Relaxed structures: Fm-3m Ag(110) on P-43m Cu3NbS4(110)

11 cells of Ag(110) on 3 of Cu3NbS4(110), with [3-3-2] along [1-11]; the film is strained by −1.5% and −1.5% in the plane and +1.6% along its normal. The learned potential PET-MAD placed the film on the substrate, for up to three pairs of terminations. DFT then relaxed up to 6 Å on each side of the interface, with the rest of the substrate held and the rest of the film rigid, and the same atoms of each slab alone.

The interface (Ag88Cu45Nb15S60), relaxed in r2SCAN+rVV10:
208
Lattice="5.4478 7.7043 0 -10.8955 7.7043 0 0 0 44.8" pbc="T T F"
S -1.273 4.192 7.123
S -6.721 11.896 7.123
S -1.273 11.896 7.123
Cu -7.93 5.982 7.563
Cu -2.482 5.982 7.563
Cu 2.966 5.982 7.563
Nb -2.711 3.847 8.945
Nb -8.159 11.551 8.945
Nb -2.711 11.551 8.945
S 1.358 2.036 9.013
Cu -5.435 3.937 9.048
Cu 0.012 3.936 9.048
S -4.089 9.74 9.013
S 1.358 9.74 9.013
Cu -5.435 11.641 9.048
S -4.048 5.806 9.12
S 1.399 5.806 9.12
S -4.048 13.51 9.12
S -1.413 3.815 10.865
Cu -8.23 9.633 10.916
Cu -2.782 9.633 10.916
Cu 2.665 9.633 10.916
S -6.861 11.519 10.865
S -1.413 11.519 10.865
Cu -2.681 5.737 10.972
Cu 2.767 5.737 10.972
S -6.837 7.705 10.983
S -1.389 7.705 10.983
S 4.059 7.705 10.983
Cu -2.681 13.441 10.972
Cu 0 0 12.865
S -4.059 5.817 12.865
S 1.389 5.817 12.865
Nb -8.172 7.704 12.865
Cu -5.448 7.704 12.865
Nb -2.724 7.704 12.865
Cu 0 7.704 12.865
Nb 2.724 7.704 12.865
S -9.506 9.592 12.865
S -4.059 9.592 12.865
S 1.389 9.592 12.865
S -4.059 13.521 12.865
Cu -2.724 1.926 14.791
S -1.389 3.852 14.83
Cu -8.172 5.778 14.791
Cu -2.724 5.778 14.791
Cu 2.724 5.778 14.791
S -6.837 7.704 14.752
S -1.389 7.704 14.752
S 4.059 7.704 14.752
Cu -8.172 9.63 14.791
Cu -2.724 9.63 14.791
S -6.837 11.556 14.83
S -1.389 11.556 14.83
S 1.389 1.965 16.717
Cu -5.448 3.852 16.717
Nb -2.724 3.852 16.717
Cu 0 3.852 16.717
Nb 2.724 3.852 16.717
S -4.059 5.74 16.717
S 1.389 5.74 16.717
S -4.059 9.669 16.717
S 1.389 9.669 16.717
Cu -5.448 11.556 16.717
Nb -2.724 11.556 16.717
S -4.059 13.444 16.717
Cu -2.724 1.926 18.643
S -1.389 3.852 18.605
Cu -8.172 5.778 18.643
Cu -2.724 5.778 18.643
Cu 2.724 5.778 18.643
Cu -8.172 9.63 18.643
Cu -2.724 9.63 18.643
S -6.837 11.556 18.605
S -1.389 11.556 18.605
S -6.837 7.704 18.682
S -1.389 7.704 18.682
S 4.059 7.704 18.682
Cu 0 0 20.569
S -4.059 5.817 20.569
S 1.389 5.817 20.569
Nb -8.172 7.704 20.569
Cu -5.448 7.704 20.569
Nb -2.724 7.704 20.569
Cu 0 7.704 20.569
Nb 2.724 7.704 20.569
S -9.506 9.592 20.569
S -4.059 9.592 20.569
S 1.389 9.592 20.569
S -4.059 13.521 20.569
S -1.445 3.833 22.35
S -1.342 7.717 22.431
Cu 2.768 5.739 22.506
Cu -2.663 5.791 22.47
S -6.848 7.704 22.462
S 4.059 7.706 22.457
Cu 2.675 9.615 22.467
Cu -8.189 9.667 22.458
Cu -2.604 9.693 22.482
S -6.873 11.522 22.503
S -1.381 11.651 22.519
Cu -2.765 13.466 22.478
Cu 0.096 3.844 24.02
Cu -5.316 11.247 24.137
S 1.368 1.98 24.28
Nb -2.668 3.823 24.336
Cu -5.35 4.065 24.253
S 1.418 5.702 24.343
S 1.319 9.768 24.332
S -4.2 13.335 24.335
S -3.745 9.591 24.448
S -3.798 5.854 24.499
Nb -8.098 11.449 24.524
Nb -2.643 11.612 24.501
S -1.126 3.746 25.984
S -6.49 10.454 25.955
S -1.109 11.915 26.211
Cu -2.26 5.9 26.3
Cu -5.087 12.73 26.382
Cu 1.953 6.079 26.456
Ag -3.696 8.279 27.388
Ag -8.351 6.24 27.523
Ag 4.221 6.959 27.526
Ag 0.067 7.721 27.464
Ag -7.896 9.027 27.562
Ag 0.668 10.443 27.555
Ag -3.316 11.09 27.602
Ag -7.417 11.993 27.642
Ag -0.726 1.97 27.676
Ag -4.42 5.569 27.666
Ag -0.147 5.019 27.811
Ag -2.108 6.62 28.947
Ag 2.38 8.724 28.907
Ag -5.533 10.087 28.948
Ag -2.572 3.826 29.009
Ag -6.098 7.341 28.953
Ag -9.966 7.974 29.036
Ag -1.585 9.396 29.014
Ag -5.044 12.879 29.02
Ag 1.414 3.113 29.117
Ag 1.968 6.01 29.11
Ag -1.116 12.222 29.12
Ag -3.838 8.358 30.413
Ag -0.847 2.056 30.491
Ag -4.315 5.565 30.498
Ag -8.259 6.258 30.498
Ag 4.156 6.985 30.507
Ag 0.136 7.663 30.461
Ag -7.737 9.07 30.481
Ag 0.657 10.446 30.454
Ag -3.324 11.145 30.491
Ag -7.24 11.86 30.52
Ag -0.359 4.867 30.561
Ag -2.581 3.802 31.945
Ag -2.092 6.627 31.916
Ag -6.03 7.311 31.934
Ag -9.978 8.02 31.948
Ag 2.375 8.709 31.917
Ag -1.583 9.405 31.928
Ag -5.529 10.106 31.939
Ag -5.036 12.92 31.943
Ag 1.401 3.111 31.971
Ag 1.895 5.92 31.952
Ag -1.081 12.202 31.963
Ag -0.833 2.058 33.389
Ag -0.338 4.859 33.389
Ag -4.3 5.56 33.389
Ag -8.262 6.26 33.389
Ag 4.119 6.961 33.389
Ag 0.157 7.661 33.389
Ag -3.805 8.361 33.389
Ag -7.767 9.062 33.389
Ag 0.652 10.463 33.389
Ag -3.31 11.163 33.389
Ag -7.272 11.863 33.389
Ag 1.394 3.111 34.841
Ag -2.568 3.812 34.841
Ag 1.889 5.913 34.841
Ag -2.073 6.613 34.841
Ag -6.035 7.314 34.841
Ag -9.997 8.014 34.841
Ag 2.384 8.714 34.841
Ag -1.578 9.415 34.841
Ag -5.54 10.115 34.841
Ag -1.082 12.216 34.841
Ag -5.044 12.917 34.841
Ag -0.837 2.057 36.35
Ag -0.341 4.859 36.35
Ag -4.303 5.559 36.35
Ag -8.265 6.26 36.35
Ag 4.116 6.96 36.35
Ag 0.154 7.66 36.35
Ag -3.808 8.361 36.35
Ag -7.77 9.061 36.35
Ag 0.649 10.462 36.35
Ag -3.313 11.162 36.35
Ag -7.275 11.863 36.35
Ag 1.39 3.107 37.712
Ag -2.572 3.807 37.712
Ag 1.885 5.909 37.712
Ag -2.077 6.609 37.712
Ag -6.039 7.309 37.712
Ag -10.001 8.01 37.712
Ag 2.38 8.71 37.712
Ag -1.582 9.411 37.712
Ag -5.544 10.111 37.712
Ag -1.087 12.212 37.712
Ag -5.048 12.912 37.712

The strained slab of Fm-3m Ag(110) alone (Ag88), relaxed in r2SCAN+rVV10:
88
Lattice="5.4478 7.7043 0 -10.8955 7.7043 0 0 0 24" pbc="T T F"
Ag -0.839 2.054 6.941
Ag -0.34 4.856 6.939
Ag -4.302 5.557 6.94
Ag -8.26 6.257 6.939
Ag 4.114 6.959 6.941
Ag 0.158 7.657 6.941
Ag -3.808 8.359 6.941
Ag -7.765 9.057 6.939
Ag 0.652 10.458 6.94
Ag -3.31 11.159 6.939
Ag -7.273 11.86 6.938
Ag 1.396 3.104 8.298
Ag -2.567 3.807 8.305
Ag 1.89 5.905 8.307
Ag -2.072 6.608 8.305
Ag -6.032 7.308 8.308
Ag -9.995 8.008 8.303
Ag 2.385 8.709 8.31
Ag -1.576 9.408 8.305
Ag -5.538 10.111 8.305
Ag -1.08 12.21 8.304
Ag -5.042 12.912 8.301
Ag -0.83 2.055 9.819
Ag -0.336 4.856 9.819
Ag -4.299 5.557 9.819
Ag -8.261 6.257 9.819
Ag 4.123 6.957 9.819
Ag 0.157 7.658 9.821
Ag -3.803 8.359 9.82
Ag -7.767 9.06 9.819
Ag 0.653 10.46 9.821
Ag -3.308 11.161 9.818
Ag -7.271 11.86 9.818
Ag 1.398 3.104 11.268
Ag -2.564 3.804 11.267
Ag 1.893 5.906 11.267
Ag -2.07 6.605 11.267
Ag -6.032 7.307 11.267
Ag -9.993 8.006 11.267
Ag 2.388 8.707 11.268
Ag -1.575 9.408 11.268
Ag -5.537 10.108 11.267
Ag -1.08 12.209 11.267
Ag -5.041 12.909 11.267
Ag -0.832 2.051 12.739
Ag -0.336 4.853 12.739
Ag -4.299 5.553 12.739
Ag -8.261 6.254 12.739
Ag 4.121 6.954 12.739
Ag 0.159 7.654 12.739
Ag -3.803 8.355 12.739
Ag -7.765 9.055 12.739
Ag 0.654 10.456 12.739
Ag -3.308 11.156 12.739
Ag -7.27 11.857 12.739
Ag 1.395 3.105 14.191
Ag -2.567 3.805 14.191
Ag 1.891 5.906 14.191
Ag -2.071 6.607 14.191
Ag -6.033 7.307 14.191
Ag -9.995 8.008 14.191
Ag 2.386 8.708 14.191
Ag -1.576 9.408 14.191
Ag -5.538 10.109 14.191
Ag -1.081 12.21 14.191
Ag -5.043 12.91 14.191
Ag -0.835 2.051 15.7
Ag -0.34 4.852 15.7
Ag -4.302 5.553 15.7
Ag -8.264 6.253 15.7
Ag 4.118 6.954 15.7
Ag 0.156 7.654 15.7
Ag -3.806 8.354 15.7
Ag -7.768 9.055 15.7
Ag 0.651 10.456 15.7
Ag -3.311 11.156 15.7
Ag -7.273 11.856 15.7
Ag 1.392 3.101 17.062
Ag -2.571 3.801 17.062
Ag 1.887 5.902 17.062
Ag -2.075 6.603 17.062
Ag -6.037 7.303 17.062
Ag -9.999 8.003 17.062
Ag 2.382 8.704 17.062
Ag -1.58 9.404 17.062
Ag -5.542 10.104 17.062
Ag -1.085 12.206 17.062
Ag -5.047 12.906 17.062
